Relaxed structures: Rh(001) on TiN(110) (rock salt structure)

The metal film is strained to fit the substrate, and the learned potential PET-MAD placed it. DFT then relaxed the substrate's upper half and the film's two nearest planes, with the rest of the film rigid.

The substrate's slab alone (36 N and 36 Ti atoms), relaxed in r2SCAN+rVV10:
72
Lattice="-5.9753 0 0 -2.9876 -12.6754 0 0 0 26.2925" pbc="T T F"
N -7.469 -8.45 5.5
N -4.482 -8.45 5.5
N -4.482 -4.224 5.5
N -1.494 -4.224 5.5
N -4.482 0.001 5.5
N -1.494 0.001 5.5
Ti -7.469 -10.563 5.639
Ti -4.482 -10.563 5.639
Ti -4.482 -6.338 5.639
Ti -1.494 -6.338 5.639
Ti -4.482 -2.113 5.639
Ti -1.494 -2.113 5.639
N -5.975 -10.563 6.949
N -2.988 -10.563 6.949
Ti -5.976 -8.45 6.859
Ti -2.988 -8.45 6.859
N -5.975 -6.338 6.949
N -2.988 -6.338 6.949
Ti -5.976 -4.225 6.859
Ti -2.988 -4.225 6.859
N -5.975 -2.113 6.949
N -2.988 -2.113 6.949
Ti -2.989 0 6.859
Ti -0.001 0 6.859
Ti -7.469 -10.563 8.447
Ti -4.481 -10.563 8.447
N -7.469 -8.45 8.447
N -4.481 -8.45 8.447
Ti -4.481 -6.338 8.447
Ti -1.494 -6.338 8.447
N -4.481 -4.225 8.447
N -1.494 -4.225 8.447
Ti -4.481 -2.112 8.447
Ti -1.494 -2.112 8.447
N -4.481 0 8.447
N -1.494 0 8.447
N -5.975 -10.563 9.948
N -2.988 -10.563 9.948
N -5.975 -6.338 9.948
N -2.988 -6.338 9.948
N -5.975 -2.113 9.948
N -2.988 -2.113 9.948
Ti -5.975 -8.45 9.974
Ti -2.987 -8.45 9.974
Ti -5.975 -4.225 9.974
Ti -2.987 -4.225 9.974
Ti -2.987 0 9.974
Ti 0 0 9.974
Ti -7.469 -10.563 11.545
Ti -4.482 -10.563 11.545
N -7.469 -8.451 11.459
N -4.482 -8.451 11.459
Ti -4.482 -6.338 11.545
Ti -1.494 -6.338 11.545
N -4.482 -4.226 11.459
N -1.494 -4.226 11.459
Ti -4.482 -2.113 11.545
Ti -1.494 -2.113 11.545
N -4.482 0 11.459
N -1.494 0 11.459
Ti -5.975 -8.451 12.771
Ti -2.988 -8.451 12.771
Ti -5.975 -4.226 12.771
Ti -2.988 -4.226 12.771
Ti -2.988 -0.001 12.771
Ti 0 -0.001 12.771
N -5.975 -10.563 12.903
N -2.987 -10.563 12.903
N -5.975 -6.338 12.903
N -2.987 -6.338 12.903
N -5.975 -2.113 12.903
N -2.987 -2.113 12.903

The strained film alone (44 Rh atoms), relaxed in r2SCAN+rVV10:
44
Lattice="-5.9753 0 0 -2.9876 -12.6754 0 0 0 26.2925" pbc="T T F"
Rh -8.002 -12.061 15.105
Rh -5.557 -10.909 15.105
Rh -3.113 -9.757 15.105
Rh -6.644 -8.604 15.105
Rh -4.199 -7.452 15.105
Rh -1.755 -6.3 15.105
Rh -5.286 -5.147 15.105
Rh -2.841 -3.995 15.105
Rh -6.372 -2.843 15.105
Rh -3.928 -1.69 15.105
Rh -1.483 -0.538 15.105
Rh -6.24 -12.638 16.988
Rh -3.796 -11.486 16.988
Rh -7.327 -10.333 16.988
Rh -4.882 -9.181 16.988
Rh -2.438 -8.029 16.988
Rh -5.969 -6.876 16.988
Rh -3.524 -5.724 16.988
Rh -1.08 -4.572 16.988
Rh -4.611 -3.419 16.988
Rh -2.166 -2.267 16.988
Rh -5.697 -1.115 16.988
Rh -8.007 -12.062 18.915
Rh -5.563 -10.91 18.915
Rh -3.118 -9.757 18.915
Rh -6.649 -8.605 18.915
Rh -4.205 -7.453 18.915
Rh -1.76 -6.3 18.915
Rh -5.291 -5.148 18.915
Rh -2.847 -3.996 18.915
Rh -6.377 -2.843 18.915
Rh -3.933 -1.691 18.915
Rh -1.489 -0.539 18.915
Rh -6.242 -12.638 20.809
Rh -3.797 -11.486 20.809
Rh -7.328 -10.334 20.809
Rh -4.884 -9.181 20.809
Rh -2.439 -8.029 20.809
Rh -5.97 -6.877 20.809
Rh -3.526 -5.724 20.809
Rh -1.081 -4.572 20.809
Rh -4.612 -3.42 20.809
Rh -2.168 -2.267 20.809
Rh -5.698 -1.115 20.809
